Relaxed surfaces of PCV3 (Pnma)

Miller indices refer to the conventional cell with roughly a = 5.7 Å, b = 7.8 Å, c = 5.3 Å. A slab's termination, or an adsorbate's site, needn't be the most stable one. Unless it was free, the lattice is the bulk crystal's, which may come from another functional.

A (101) slab (12 C, 12 P and 36 V atoms), relaxed in r2SCAN with the first 20 atoms held:
60
Lattice="7.5299 0 0 0 7.7734 0 0 0 25.3877" pbc="T T F"
V 4.181 5.113 11.15
V 7.114 5.113 11.15
V 1.882 6.665 11.176
V 5.647 2.671 11.274
C 0 3.171 11.715
C 3.765 3.171 11.715
C 0 7.058 11.715
C 3.765 7.058 11.715
V 1.882 3.672 12.155
V 0.416 1.23 12.279
V 3.349 1.23 12.279
V 5.647 7.451 12.253
P 5.647 5.238 13.062
P 5.647 1.662 13.403
V 0.416 6.317 13.596
V 3.349 6.317 13.596
V 4.181 3.555 13.703
V 7.114 3.555 13.703
P 1.882 0.436 13.897
P 1.882 4.634 14.237
V 4.087 1.751 7.487
V 7.208 1.751 7.487
V 1.882 3.428 7.749
C 3.837 3.78 7.67
C 7.458 3.78 7.67
V 5.647 7.4 7.729
C 0.121 7.537 7.689
C 3.644 7.537 7.689
V 1.882 0.489 8.234
V 5.647 3.927 8.466
V 0.311 5.627 8.463
V 3.454 5.627 8.463
P 5.647 1.739 9.169
P 5.647 5.958 9.495
V 0.385 2.802 9.708
V 3.38 2.802 9.708
V 4.167 0.086 9.901
V 7.128 0.086 9.901
P 1.882 4.701 9.942
P 1.882 1.133 10.411
V 1.882 2.409 14.98
V 4.269 0.869 15.072
V 7.026 0.869 15.072
V 5.647 6.089 15.2
C 3.772 2.795 15.576
C 7.522 2.795 15.576
C -0.001 6.686 15.561
C 3.765 6.686 15.561
V 1.882 7.267 15.984
V 5.647 3.244 16.096
V 0.405 4.725 16.178
V 3.36 4.725 16.178
P 5.647 1.194 17.33
V 0.575 1.993 17.293
V 3.19 1.993 17.293
V 4.12 7.162 17.405
V 7.175 7.162 17.405
P 5.647 5.204 17.478
P 1.882 3.909 17.907
P 1.882 0.136 18.228

A (201) slab (20 C, 20 P and 60 V atoms), relaxed in r2SCAN with the first 37 atoms held:
100
Lattice="7.5299 0 0 0 11.9467 0 0 0 26.9735" pbc="T T F"
V 0.416 3.854 11.216
V 3.349 3.854 11.216
C 0 1.831 11.312
C 3.765 1.831 11.312
V 4.181 11.755 11.408
V 7.114 11.755 11.408
V 5.647 2.377 11.695
V 4.181 6.515 11.81
V 7.114 6.515 11.81
P 1.882 7.708 11.966
P 5.647 4.627 12.139
V 5.647 9.484 12.316
C 0 10.1 12.571
C 3.765 10.1 12.571
V 1.882 10.716 12.826
P 1.882 3.627 13.004
P 5.647 0.546 13.176
V 0.416 1.74 13.332
V 3.349 1.74 13.332
V 1.882 5.877 13.448
V 0.416 8.446 13.734
V 3.349 8.446 13.734
C 0 6.423 13.83
C 3.765 6.423 13.83
V 4.181 4.401 13.926
V 7.114 4.401 13.926
V 5.647 6.969 14.213
V 4.181 11.107 14.328
V 7.114 11.107 14.328
P 1.882 0.354 14.484
P 5.647 9.22 14.657
V 5.647 2.13 14.835
C 0 2.746 15.089
C 3.765 2.746 15.089
V 1.882 3.362 15.344
P 1.882 8.22 15.522
P 5.647 5.138 15.694
V 5.647 1.074 7.447
C 0.089 0.828 7.569
C 3.676 0.828 7.569
P 5.647 3.502 7.832
P 1.882 6.555 7.796
V 1.882 1.382 7.925
V 0.351 4.681 8.411
V 3.414 4.681 8.411
V 1.882 8.891 8.666
C 3.841 9.278 8.654
C 7.454 9.278 8.654
V 0.353 11.247 8.794
V 3.412 11.247 8.794
V 4.077 7.281 8.987
V 7.218 7.281 8.987
V 4.198 2.06 9.305
V 7.096 2.06 9.305
P 1.882 3.224 9.326
V 5.647 9.73 9.375
P 5.647 0.08 9.547
V 5.647 4.747 9.833
C 3.786 5.557 10.076
C 7.509 5.557 10.076
V 1.882 6.238 10.216
P 1.882 10.908 10.49
P 5.647 7.866 10.663
V 1.882 1.285 10.793
V 0.381 9.056 10.82
V 3.384 9.056 10.82
V 0.402 6.349 15.834
V 3.363 6.349 15.834
V 1.882 10.458 15.938
V 0.485 1.13 16.356
V 3.28 1.13 16.356
C 0.001 11.035 16.355
C 3.764 11.035 16.355
V 4.246 9.021 16.48
V 7.049 9.021 16.48
V 4.146 3.793 16.817
V 7.149 3.793 16.817
V 5.647 11.559 16.794
P 1.882 5.004 16.989
P 5.647 1.923 17.19
V 5.647 6.599 17.426
C 3.788 7.331 17.571
C 7.507 7.331 17.571
V 1.882 7.907 17.843
V 1.882 3.077 18.238
V 0.544 10.759 18.265
V 3.221 10.759 18.265
P 1.882 0.744 18.579
P 5.647 10.051 18.615
V 0.321 5.616 18.662
V 3.444 5.616 18.662
V 4.061 1.711 18.764
V 7.234 1.711 18.764
C 0.064 3.611 18.966
C 3.701 3.611 18.966
V 5.647 4.069 19.006
V 4.138 8.307 19.199
V 7.157 8.307 19.199
P 1.882 9.273 19.731
P 5.647 6.406 19.842

A (010) slab (8 C, 8 P and 24 V atoms), relaxed in r2SCAN with the first 14 atoms held:
40
Lattice="5.2376 0 0 0 5.7439 0 0 0 28.1529" pbc="T T F"
C 0 0 11.461
C 2.619 2.872 11.461
V 0.891 1.815 11.876
V 1.727 4.687 11.876
P 2.388 0.619 13.343
V 3.281 2.799 13.343
P 0.231 3.491 13.343
V 4.575 5.671 13.343
V 0.891 1.815 14.81
V 1.727 4.687 14.81
C 0 0 15.225
C 2.619 2.872 15.225
V 3.51 1.057 15.641
V 4.346 3.929 15.641
V 0.925 1.853 7.529
C 2.666 2.855 7.491
V 1.694 4.725 7.529
C 5.19 5.727 7.491
V 3.527 1.081 8.108
V 4.329 3.953 8.108
V 0.641 0.053 9.553
P 4.986 2.253 9.594
V 1.978 2.925 9.553
P 2.871 5.125 9.594
V 3.507 1.056 11.051
V 4.349 3.928 11.051
V 0.674 0.096 17.107
P 4.993 2.259 17.119
V 1.945 2.968 17.107
P 2.864 5.131 17.119
V 3.496 1.051 18.636
V 4.361 3.923 18.636
C 0.023 0.018 18.963
C 2.596 2.89 18.963
V 0.893 1.836 19.441
V 1.726 4.708 19.441
V 3.344 2.736 20.705
V 4.512 5.608 20.705
P 2.341 0.642 20.967
P 0.278 3.514 20.967
